Relaxed surfaces of SrSmFeO4 (I4mm)

Miller indices refer to the conventional cell with roughly a = 3.8 Å, c = 12.3 Å. A slab's termination, or an adsorbate's site, needn't be the most stable one. Unless it was free, the lattice is the bulk crystal's, which may come from another functional.

A (110) slab (4 Fe, 16 O, 4 Sm and 4 Sr atoms), relaxed in r2SCAN with the first 12 atoms held:
28
Lattice="5.3917 0 0 -2.6958 6.2396 0 0 0 26.2454" pbc="T T F"
Fe 0 1.686 11.775
Sm 2.696 3.514 11.775
O 0 3.872 11.775
O 2.696 5.852 11.775
Sr 0 6.214 11.775
O 1.348 1.91 13.123
O 4.044 1.91 13.123
Fe 2.696 1.686 14.471
Sm 0 3.514 14.471
O 2.696 3.872 14.471
O 0 5.852 14.471
Sr 2.696 6.214 14.471
O 4.423 2.07 8.008
Fe 2.885 1.788 9.026
Sr -2.683 6.216 9.012
O -0.019 5.965 9.101
Sm 0.055 3.613 9.319
O 2.447 3.829 9.326
O 1.246 1.784 10.271
O 3.951 1.918 10.567
O 1.255 1.918 15.678
O 3.941 1.784 15.974
Sm 2.751 3.613 16.927
O -0.248 3.829 16.919
O 2.676 5.965 17.145
Fe 0.189 1.787 17.219
Sr 0.013 6.216 17.234
O 1.727 2.07 18.237

A (110) slab (4 Fe, 16 O, 4 Sm and 4 Sr atoms), relaxed in r2SCAN with the first 14 atoms held:
28
Lattice="5.3917 0 0 -2.6958 6.2396 0 0 0 24.8972" pbc="T T F"
Fe 2.696 1.686 10.426
Sm 0 3.514 10.426
O 2.696 3.872 10.426
O 0 5.852 10.426
Sr 2.696 6.214 10.426
O 1.348 1.91 11.775
O 4.044 1.91 11.775
Fe 0 1.686 13.123
Sm 2.696 3.514 13.123
O 0 3.872 13.123
O 2.696 5.852 13.123
Sr 0 6.214 13.123
O 1.348 1.91 14.471
O 4.044 1.91 14.471
Fe 0 1.685 7.664
O 2.696 5.946 7.699
Sr 0 6.167 7.801
O 0 3.834 7.975
Sm 2.696 3.614 8.051
O 1.39 1.878 9.006
O 4.002 1.878 9.006
O 2.696 3.896 15.45
Sm 0 3.58 15.683
O 0 5.953 15.707
Fe 2.696 1.924 15.924
Sr 0 0.086 15.995
O 1.353 2.082 16.97
O 4.039 2.082 16.97

A (001) slab (4 Fe, 16 O, 4 Sm and 4 Sr atoms, net moment 0.1 μB), relaxed in r2SCAN with the first 10 atoms held:
28
Lattice="5.3927 0 0 0 5.3917 0 0 0 26.228" pbc="T T F"
O 2.696 0 11.896
O 0 2.696 11.896
Sr 0 0 12.258
Sr 2.696 2.696 12.258
Fe 2.696 0 13.97
Fe 0 2.696 13.97
O 1.348 1.348 14.194
O 4.045 1.348 14.194
O 1.348 4.044 14.194
O 4.045 4.044 14.194
Fe 0 0 7.924
Fe 2.696 2.696 7.924
O 1.348 1.348 8.013
O 4.045 1.348 8.013
O 1.348 4.044 8.013
O 4.045 4.044 8.013
Sm 2.696 0 9.474
Sm 0 2.696 9.474
O 0 0 9.936
O 2.696 2.696 9.936
Sm 0 0 15.784
Sm 2.696 2.696 15.784
O 2.696 0 16.181
O 0 2.696 16.181
O 0 0 18.128
O 2.696 2.696 18.128
Sr 2.696 0 18.419
Sr 0 2.696 18.419

A (101) slab (6 Fe, 24 O, 6 Sm and 6 Sr atoms), relaxed in r2SCAN with the first 14 atoms held:
42
Lattice="6.7971 0 0 2.1384 7.3197 0 0 0 25.7935" pbc="T T F"
O 5.878 0.27 11.442
Fe 6.206 2.161 11.376
O 6.947 3.93 11.442
Fe 7.275 5.821 11.376
O 1.416 1.574 12.015
O 2.485 5.234 12.015
Sr 3.566 0.946 12.7
Sr 4.635 4.606 12.7
O 5.878 2.257 13.265
O 6.947 5.917 13.265
Sm 1.087 3.657 13.734
Sm 2.157 7.317 13.734
O 3.234 3.03 14.417
O 4.303 6.69 14.417
O 1.141 3.64 7.562
O 2.211 7.3 7.562
Fe 0.879 1.731 7.855
Fe 1.948 5.39 7.855
O 2.367 1.297 8.889
O 3.436 4.957 8.889
Sr 4.625 0.636 9.146
Sr 5.695 4.296 9.146
O 6.675 2.024 9.429
O 7.744 5.684 9.429
Sm 2.192 3.333 10.246
Sm 3.261 6.993 10.246
O 4.311 2.714 10.762
O 5.381 6.374 10.762
O 4.751 0.599 14.961
O 5.82 4.259 14.961
Fe 5.018 2.507 15.077
Fe 6.087 6.167 15.077
O 7.198 1.867 15.446
O 8.267 5.527 15.446
Sr 2.448 1.27 16.71
Sr 3.517 4.93 16.71
O 4.997 2.514 17.04
O 6.066 6.174 17.039
Sm 5.81 0.29 17.068
Sm 6.879 3.95 17.068
O 1.977 3.393 17.692
O 3.046 7.053 17.693

A (103) slab (8 Fe, 32 O, 8 Sm and 8 Sr atoms), relaxed in r2SCAN with the first 22 atoms held:
56
Lattice="7.6257 0 0 1.9075 8.4642 0 0 0 26.703" pbc="T T F"
Sm 1.905 3.326 11.704
Sm 5.718 3.326 11.704
Fe 3.811 0.69 11.874
Fe 7.624 0.69 11.874
O 1.905 0.855 12.026
O 5.718 0.855 12.026
Sr 3.812 6.604 12.123
Sr 7.625 6.604 12.123
O 1.905 5.049 13.284
O 5.718 5.049 13.284
O 3.811 2.301 13.351
O 7.624 2.301 13.351
O 1.906 8.031 13.431
O 5.719 8.031 13.431
Sm 1.905 0.749 14.515
Sm 5.717 0.749 14.515
Fe 1.905 6.577 14.685
Fe 5.718 6.577 14.685
O 3.812 6.743 14.837
O 7.625 6.743 14.837
Sr 3.811 4.028 14.934
Sr 7.624 4.028 14.934
O 7.625 4.673 7.715
O 7.621 7.35 8.084
O 3.812 5.573 8.265
Sm 5.992 5.947 8.742
Sm 1.629 5.967 8.748
O 1.982 3.36 9.06
Fe 7.659 3.492 9.087
O 5.675 3.461 9.186
Fe 3.805 3.803 9.246
Sr 5.701 0.76 9.394
Sr 1.942 0.683 9.46
O 3.785 1.987 10.381
O 7.663 2.051 10.384
O 1.968 7.643 10.406
O 5.665 7.586 10.428
O 7.721 4.878 10.49
O 3.783 4.555 10.98
O 1.951 8.427 15.856
O 1.918 2.619 15.96
O 5.71 5.263 16.027
O 5.664 2.469 16.092
O 5.708 8.129 16.124
O 1.915 5.603 16.449
Fe 1.906 3.942 17.349
Sm 7.462 6.738 17.345
Sm 3.948 6.854 17.326
Fe 5.679 4.21 17.599
Sr 7.566 1.382 17.788
O 3.718 3.918 17.833
O 7.692 3.974 17.782
Sr 3.887 1.36 17.915
O 5.773 0.045 18.437
O 1.882 0.202 18.367
O 5.675 5.867 18.476
